Relaxed structures from a DFT study of Si on As's site at the As core of the 30° Shockley partial in GaAs (F-43m)

They can include metastable forms and reference structures, such as a clean host or a free molecule. Learned potentials proposed many of the starting structures, and made any amorphous part.

The defect in the dipole's cell (As287Ga288Si, charge -1), relaxed in r2SCAN:
576
Lattice="21.4436 -19.6645 0.9696 20.3312 19.6645 -0.8532 0 0 16.0337" pbc="T T T"
As 12.494 9.408 -0.361
Ga 28.724 10.231 -0.288
As 17.195 6.133 -0.184
As 24.151 6.122 -0.153
Ga 19.514 6.941 -0.152
Ga 26.457 6.939 -0.206
As 19.489 9.395 -0.164
As 26.427 9.389 -0.21
Ga 14.829 10.216 -0.234
Ga 21.805 10.209 -0.158
As 14.856 12.677 -0.206
As 21.911 2.851 -0.072
Ga 17.254 3.68 -0.119
Ga 24.216 3.67 -0.098
As 21.807 12.662 -0.123
Ga 17.188 13.488 -0.133
Ga 24.118 13.482 -0.15
As 24.144 15.934 -0.076
Ga 22.022 0.399 0.045
As 17.252 15.944 -0.047
Ga 19.585 16.778 -0.021
Ga 15.203 0.406 0.051
Ga 26.859 -2.857 0.237
As 12.965 -0.446 0.158
Ga 12.968 -2.905 0.288
As 29.294 -6.935 0.401
As 31.642 -3.584 0.394
Ga 10.735 -6.292 0.465
Ga 31.623 -6.066 0.494
As 10.748 -3.895 0.492
As 8.396 -7.004 0.596
Ga 6.109 -2.886 0.731
Ga 33.999 -2.807 0.86
As 6.149 -0.419 0.874
Ga 3.915 0.434 0.959
As 41.225 -0.423 1.097
Ga 38.937 0.411 1.158
As 4.224 2.881 1.205
As 34.162 -0.364 1.278
Ga 6.591 3.677 1.28
As 6.639 6.141 1.371
Ga 34.489 3.748 1.504
As 34.527 6.189 1.535
Ga 8.984 6.929 1.558
Ga 11.328 10.255 1.617
As 11.434 2.801 1.685
As 32.19 2.996 1.674
As 13.691 6.134 1.72
Ga 29.908 6.999 1.671
As 29.892 9.437 1.693
Si 9.577 -0.617 1.759
Ga 13.733 3.674 1.796
Ga 27.678 3.68 1.849
As 27.622 6.135 1.789
Ga 16.016 6.948 1.805
As 16.002 9.405 1.784
As 22.96 9.387 1.842
Ga 18.327 10.215 1.837
Ga 25.269 10.203 1.803
As 25.263 12.65 1.834
As 18.43 2.856 1.91
As 25.381 2.856 1.91
Ga 20.741 3.67 1.92
As 20.678 6.122 1.861
Ga 22.99 6.936 1.852
As 18.341 12.671 1.874
Ga 20.662 13.489 1.892
As 23.218 -0.42 2.048
As 30.042 -0.407 1.954
Ga 25.518 0.403 2.009
As 20.713 15.944 1.976
Ga 23.032 16.776 1.957
As 16.277 -0.415 2.114
Ga 11.684 0.359 2.083
Ga 18.571 0.406 2.07
As 18.731 -16.789 2.208
Ga 21.045 -15.959 2.175
As 21.041 -3.685 2.191
Ga 16.399 -2.867 2.218
Ga 23.353 -2.871 2.192
As 21.108 -13.503 2.251
Ga 16.499 -12.668 2.311
Ga 23.43 -12.686 2.262
As 16.502 -10.219 2.334
As 23.451 -10.228 2.29
Ga 18.811 -9.405 2.291
Ga 25.776 -9.414 2.333
As 18.788 -6.953 2.274
As 25.767 -6.957 2.307
Ga 21.099 -6.138 2.258
As 14.108 -3.699 2.306
As 28.051 -3.678 2.284
Ga 30.372 -2.82 2.32
Ga 14.151 -6.15 2.352
Ga 28.092 -6.134 2.378
Ga 9.548 -2.913 2.407
Ga 32.169 0.655 2.376
As 30.449 -10.257 2.484
Ga 11.877 -9.436 2.466
As 11.86 -6.998 2.493
As 32.793 -6.932 2.535
Ga 7.232 -6.193 2.615
As 7.263 -3.764 2.671
Ga 7.608 0.383 2.74
Ga 35.135 -6.149 2.756
As 35.191 -3.691 2.842
Ga 37.548 -2.889 2.936
As 2.837 -0.424 2.972
Ga 0.555 0.418 3.034
As 37.79 -0.436 3.145
Ga 35.508 0.367 3.242
As 7.786 2.823 3.276
As 35.617 2.856 3.459
Ga 10.155 3.584 3.592
As 10.165 6.074 3.595
Ga 33.38 6.99 3.56
As 12.495 9.408 3.649
Ga 31.083 3.848 3.688
As 31.05 6.262 3.678
Ga 12.491 6.932 3.697
Ga 28.738 10.228 3.718
As 14.925 2.852 3.843
As 28.841 2.862 3.841
As 17.189 6.125 3.825
Ga 26.464 6.95 3.799
As 19.49 9.394 3.843
As 26.433 9.399 3.796
Ga 14.826 10.222 3.776
Ga 21.808 10.212 3.85
As 14.847 12.685 3.806
As 21.916 2.853 3.933
Ga 17.247 3.67 3.894
Ga 24.218 3.671 3.908
As 24.159 6.125 3.854
Ga 19.51 6.939 3.858
As 21.819 12.668 3.884
Ga 17.18 13.489 3.881
Ga 24.134 13.491 3.854
As 24.187 15.949 3.929
Ga 22.059 0.402 4.043
Ga 28.912 0.382 3.979
As 17.235 15.945 3.973
Ga 19.565 16.775 3.993
As 19.767 -0.418 4.065
As 26.627 -0.421 4.057
Ga 15.055 0.405 4.092
As 22.187 -16.784 4.173
Ga 17.579 -15.964 4.23
Ga 24.519 -15.957 4.184
As 17.575 -3.69 4.217
As 24.53 -3.691 4.22
Ga 19.875 -2.87 4.186
As 12.743 -0.431 4.19
As 17.641 -13.505 4.298
As 24.587 -13.499 4.27
Ga 19.952 -12.684 4.264
Ga 26.921 -12.686 4.333
As 19.966 -10.227 4.292
Ga 22.283 -9.411 4.29
As 15.326 -6.962 4.339
As 22.265 -6.956 4.271
Ga 17.628 -6.141 4.28
Ga 24.585 -6.145 4.295
Ga 12.927 -2.878 4.302
Ga 26.847 -2.865 4.253
As 13.05 -10.241 4.436
As 26.951 -10.223 4.352
Ga 15.349 -9.409 4.35
As 29.298 -6.932 4.409
As 31.659 -3.582 4.399
Ga 29.286 -9.406 4.46
Ga 10.673 -6.132 4.486
Ga 31.629 -6.065 4.5
As 10.627 -3.667 4.482
As 8.386 -6.993 4.601
Ga 6.179 -2.891 4.708
As 6.421 -0.425 4.791
Ga 34.04 -2.844 4.853
Ga 4.104 0.413 4.935
Ga 32.255 0.65 4.859
As 41.154 -0.424 5.127
Ga 38.868 0.414 5.201
As 4.252 2.874 5.204
As 34.379 -0.431 5.273
Ga 6.601 3.684 5.259
As 6.646 6.145 5.372
Ga 34.511 3.753 5.483
As 34.536 6.192 5.543
As 32.228 2.975 5.637
Ga 8.988 6.931 5.557
Ga 11.328 10.257 5.625
As 11.38 2.782 5.706
As 13.675 6.111 5.733
Ga 29.903 7.007 5.709
As 29.89 9.442 5.713
Ga 13.715 3.644 5.811
Ga 27.67 3.684 5.827
As 27.617 6.139 5.798
Ga 16.006 6.934 5.813
As 15.997 9.394 5.79
As 22.961 9.388 5.849
Ga 18.324 10.208 5.844
Ga 25.271 10.2 5.812
As 25.26 12.649 5.848
As 30.243 -0.35 5.947
As 18.437 2.856 5.916
As 25.374 2.856 5.919
Ga 20.747 3.67 5.927
As 20.681 6.123 5.868
Ga 22.993 6.936 5.857
As 18.343 12.664 5.878
Ga 20.664 13.487 5.895
Ga 23.037 16.781 5.947
Ga 18.594 0.406 6.044
Ga 25.481 0.402 6.047
As 20.719 15.943 5.974
As 16.308 -0.422 6.064
As 23.192 -0.423 6.076
As 18.717 -16.787 6.22
Ga 21.035 -15.957 6.187
As 21.039 -3.687 6.205
Ga 16.408 -2.874 6.211
Ga 23.349 -2.873 6.205
As 21.103 -13.501 6.261
Ga 16.505 -12.666 6.317
Ga 23.425 -12.678 6.272
As 16.504 -10.217 6.347
As 23.451 -10.222 6.298
Ga 18.812 -9.405 6.302
Ga 25.778 -9.407 6.344
As 18.787 -6.953 6.288
As 25.775 -6.947 6.315
Ga 14.16 -6.16 6.346
Ga 21.098 -6.14 6.27
As 14.117 -3.71 6.282
As 28.074 -3.658 6.289
Ga 30.4 -2.783 6.318
Ga 11.635 0.377 6.26
Ga 11.878 -9.443 6.441
As 11.865 -7.005 6.434
Ga 28.104 -6.12 6.385
As 30.451 -10.256 6.491
As 32.789 -6.931 6.546
Ga 7.231 -6.207 6.629
Ga 9.533 -3.013 6.611
As 7.228 -3.768 6.708
Ga 35.13 -6.146 6.776
As 35.175 -3.687 6.878
As 2.872 -0.416 6.909
Ga 7.348 0.424 6.928
Ga 37.527 -2.878 6.957
Ga 0.585 0.419 6.991
As 9.52 -0.618 7.246
As 37.706 -0.418 7.2
Ga 35.411 0.444 7.333
As 7.757 2.848 7.287
As 35.601 2.901 7.479
Ga 10.148 3.596 7.627
As 10.154 6.08 7.605
Ga 33.373 6.994 7.566
Ga 31.086 3.729 7.674
As 31.07 6.181 7.677
Ga 12.487 6.931 7.707
As 12.493 9.406 7.656
Ga 28.725 10.228 7.729
As 28.813 2.886 7.839
As 17.194 6.132 7.832
Ga 26.457 6.938 7.811
As 26.428 9.389 7.807
Ga 14.828 10.214 7.783
As 14.855 12.676 7.811
Ga 28.999 0.441 7.912
As 14.945 2.85 7.851
As 21.913 2.851 7.945
Ga 17.256 3.679 7.898
Ga 24.217 3.671 7.919
As 24.151 6.123 7.864
Ga 19.514 6.941 7.865
As 19.489 9.394 7.853
Ga 21.806 10.208 7.858
As 21.807 12.662 7.894
Ga 17.187 13.487 7.884
Ga 24.118 13.48 7.865
As 24.14 15.933 7.939
As 26.7 -0.409 8.033
As 17.252 15.943 7.97
Ga 19.584 16.777 7.996
As 19.726 -0.417 8.084
Ga 15.213 0.41 8.071
Ga 22.025 0.399 8.063
As 22.194 -16.784 8.172
Ga 17.58 -15.959 8.246
Ga 24.525 -15.958 8.181
As 17.561 -3.686 8.229
As 24.541 -3.684 8.226
Ga 19.864 -2.868 8.196
As 12.968 -0.458 8.16
As 17.64 -13.502 8.309
As 24.589 -13.5 8.27
Ga 19.951 -12.683 8.275
Ga 26.923 -12.693 8.338
As 19.97 -10.227 8.301
Ga 22.286 -9.409 8.3
As 22.272 -6.954 8.28
Ga 17.618 -6.139 8.29
Ga 24.592 -6.139 8.303
Ga 12.989 -2.919 8.304
Ga 26.86 -2.857 8.253
As 13.03 -10.222 8.446
As 26.951 -10.228 8.361
Ga 15.338 -9.411 8.36
As 15.313 -6.96 8.352
As 29.294 -6.935 8.419
As 31.642 -3.584 8.411
Ga 29.284 -9.409 8.468
Ga 10.733 -6.304 8.485
Ga 31.622 -6.066 8.512
As 10.758 -3.896 8.491
As 8.393 -7.004 8.61
Ga 6.107 -2.901 8.732
Ga 33.999 -2.807 8.877
As 6.144 -0.426 8.869
Ga 3.905 0.439 8.979
As 41.222 -0.424 9.113
Ga 38.935 0.411 9.175
As 4.222 2.883 9.221
As 34.161 -0.365 9.294
Ga 6.587 3.681 9.286
As 6.638 6.142 9.388
Ga 34.489 3.746 9.521
As 34.528 6.187 9.551
Ga 8.983 6.927 9.574
Ga 11.327 10.253 9.634
As 11.424 2.805 9.701
As 32.19 2.995 9.691
As 13.687 6.128 9.738
Ga 29.909 6.998 9.688
As 29.892 9.437 9.71
As 9.582 -0.624 9.775
Ga 13.739 3.669 9.815
As 27.622 6.136 9.806
Ga 16.015 6.943 9.822
As 16 9.401 9.801
Ga 25.272 10.204 9.82
As 18.431 2.856 9.927
As 25.382 2.856 9.927
Ga 20.743 3.67 9.936
Ga 27.679 3.68 9.866
As 20.679 6.123 9.878
Ga 22.992 6.937 9.869
As 22.962 9.39 9.859
Ga 18.325 10.213 9.855
As 18.34 12.669 9.891
As 25.265 12.655 9.851
Ga 20.661 13.487 9.909
As 30.042 -0.407 9.971
Ga 25.52 0.404 10.026
As 20.711 15.943 9.992
Ga 23.029 16.774 9.974
As 16.276 -0.416 10.133
As 23.22 -0.42 10.065
Ga 11.766 0.39 10.097
Ga 18.573 0.406 10.087
As 18.73 -16.789 10.225
Ga 21.043 -15.959 10.192
As 21.043 -3.686 10.208
Ga 16.407 -2.869 10.235
Ga 23.355 -2.871 10.209
As 21.107 -13.503 10.268
Ga 16.499 -12.67 10.328
Ga 23.428 -12.686 10.28
As 23.45 -10.228 10.308
Ga 18.812 -9.406 10.307
As 18.79 -6.954 10.291
As 25.767 -6.956 10.325
Ga 21.101 -6.139 10.275
As 14.116 -3.704 10.326
As 28.051 -3.678 10.302
Ga 30.372 -2.82 10.337
As 16.503 -10.22 10.351
Ga 25.775 -9.413 10.352
Ga 14.156 -6.157 10.369
Ga 28.092 -6.134 10.395
Ga 9.562 -3.012 10.426
Ga 32.169 0.655 10.392
As 30.449 -10.259 10.501
Ga 11.878 -9.439 10.482
As 11.863 -6.998 10.512
As 32.792 -6.934 10.552
Ga 7.238 -6.197 10.632
As 7.253 -3.754 10.686
Ga 35.134 -6.15 10.773
Ga 7.492 0.408 10.763
As 35.189 -3.692 10.859
Ga 37.546 -2.89 10.953
As 2.831 -0.425 10.989
Ga 0.549 0.418 11.05
As 37.788 -0.437 11.161
Ga 35.506 0.366 11.259
As 7.798 2.824 11.281
As 35.616 2.855 11.476
Ga 10.174 3.58 11.634
As 10.163 6.069 11.612
Ga 33.381 6.988 11.575
Ga 31.084 3.848 11.705
As 31.051 6.262 11.695
Ga 12.491 6.928 11.717
As 12.493 9.405 11.666
Ga 28.738 10.229 11.735
As 17.188 6.124 11.843
Ga 26.465 6.951 11.816
As 26.434 9.401 11.814
Ga 14.825 10.219 11.793
As 14.846 12.683 11.822
As 14.924 2.851 11.864
As 28.841 2.862 11.858
Ga 17.248 3.668 11.911
Ga 24.218 3.672 11.925
As 24.159 6.126 11.871
Ga 19.51 6.938 11.875
As 19.49 9.393 11.86
Ga 21.808 10.211 11.867
As 21.819 12.667 11.901
Ga 17.179 13.488 11.898
Ga 24.134 13.489 11.874
As 24.184 15.946 11.946
Ga 28.913 0.381 11.996
As 21.917 2.854 11.95
As 17.234 15.944 11.99
Ga 19.563 16.774 12.01
As 19.768 -0.418 12.081
As 26.627 -0.421 12.074
Ga 15.049 0.405 12.107
Ga 22.06 0.403 12.059
As 22.185 -16.784 12.19
Ga 17.578 -15.964 12.247
Ga 24.517 -15.956 12.203
As 17.577 -3.69 12.236
As 24.53 -3.691 12.238
Ga 19.877 -2.87 12.202
As 12.727 -0.433 12.224
As 17.64 -13.505 12.315
As 24.586 -13.5 12.287
Ga 19.951 -12.684 12.281
As 19.966 -10.227 12.309
Ga 22.282 -9.411 12.308
As 22.265 -6.956 12.289
Ga 17.63 -6.142 12.296
Ga 24.585 -6.144 12.313
Ga 12.935 -2.882 12.318
Ga 26.847 -2.865 12.27
Ga 26.92 -12.689 12.353
As 26.951 -10.225 12.37
Ga 15.35 -9.411 12.367
As 15.328 -6.964 12.357
As 29.298 -6.933 12.426
As 31.658 -3.582 12.416
As 13.052 -10.243 12.452
Ga 29.285 -9.408 12.478
Ga 10.674 -6.135 12.504
Ga 31.628 -6.066 12.517
As 10.634 -3.66 12.523
As 8.386 -6.989 12.622
Ga 6.175 -2.9 12.743
As 6.41 -0.438 12.833
Ga 34.039 -2.845 12.87
Ga 32.255 0.65 12.876
Ga 4.091 0.412 12.952
As 41.15 -0.425 13.142
Ga 38.864 0.414 13.217
As 4.251 2.87 13.221
As 34.378 -0.431 13.29
Ga 6.605 3.668 13.29
As 6.649 6.134 13.385
Ga 34.511 3.753 13.501
As 34.535 6.193 13.56
Ga 8.989 6.927 13.578
Ga 11.327 10.256 13.642
As 11.383 2.777 13.735
As 32.228 2.975 13.654
Ga 29.903 7.008 13.726
As 29.89 9.443 13.73
Ga 13.715 3.643 13.835
Ga 27.669 3.685 13.844
As 13.675 6.111 13.752
As 27.617 6.14 13.815
Ga 16.005 6.934 13.831
As 15.997 9.394 13.807
Ga 25.271 10.202 13.831
As 18.437 2.856 13.933
As 25.374 2.856 13.936
Ga 20.746 3.67 13.943
As 20.681 6.123 13.885
Ga 22.993 6.936 13.874
As 22.962 9.388 13.867
Ga 18.324 10.208 13.861
As 18.343 12.664 13.895
As 25.262 12.651 13.867
Ga 20.664 13.487 13.913
As 30.242 -0.35 13.965
As 20.719 15.942 13.99
Ga 23.037 16.781 13.969
As 16.303 -0.421 14.077
As 23.192 -0.422 14.092
Ga 18.591 0.406 14.057
Ga 25.481 0.403 14.064
As 18.716 -16.787 14.237
Ga 21.034 -15.957 14.205
As 21.038 -3.687 14.223
Ga 16.404 -2.873 14.227
Ga 23.349 -2.873 14.222
As 21.103 -13.501 14.278
Ga 16.505 -12.666 14.335
Ga 23.424 -12.679 14.29
As 23.451 -10.222 14.315
Ga 18.812 -9.404 14.319
As 18.786 -6.952 14.306
As 25.775 -6.948 14.332
Ga 21.097 -6.139 14.287
As 14.114 -3.706 14.306
As 28.074 -3.658 14.306
Ga 30.4 -2.783 14.336
Ga 11.599 0.366 14.304
As 16.504 -10.217 14.365
Ga 25.778 -9.407 14.362
Ga 14.159 -6.156 14.361
Ga 28.104 -6.12 14.401
As 30.451 -10.259 14.507
Ga 11.879 -9.443 14.454
As 11.867 -7.006 14.45
As 32.789 -6.932 14.562
Ga 7.233 -6.201 14.654
As 7.232 -3.764 14.738
Ga 9.531 -2.982 14.655
Ga 35.129 -6.147 14.793
As 35.175 -3.688 14.895
As 2.867 -0.417 14.927
Ga 37.527 -2.878 14.974
Ga 0.582 0.419 15.005
Ga 7.367 0.41 14.966
As 37.706 -0.418 15.218
As 9.523 -0.611 15.317
Ga 35.411 0.444 15.35
As 7.762 2.842 15.314
As 35.6 2.901 15.497
As 10.155 6.08 15.623
Ga 33.372 6.996 15.583
Ga 10.154 3.595 15.661
Ga 31.085 3.73 15.691
As 31.07 6.182 15.693
Ga 12.487 6.933 15.726
Ga 28.999 0.442 15.929
As 14.946 2.85 15.87
As 28.813 2.886 15.856
As 26.699 -0.409 16.05
As 19.722 -0.416 16.099
As 22.194 -16.785 16.188
Ga 24.527 -15.96 16.203
As 17.557 -3.684 16.246
As 24.54 -3.684 16.243
Ga 19.86 -2.867 16.212
Ga 17.58 -15.959 16.263
As 17.639 -13.501 16.326
As 24.59 -13.502 16.286
Ga 19.951 -12.683 16.292
As 19.969 -10.226 16.318
Ga 22.286 -9.409 16.317
As 22.271 -6.954 16.297
Ga 17.615 -6.137 16.307
Ga 24.591 -6.139 16.319
Ga 26.926 -12.698 16.354
As 26.952 -10.231 16.375
Ga 15.336 -9.407 16.377
As 15.31 -6.957 16.369
As 13.028 -10.22 16.462
Ga 29.285 -9.41 16.484
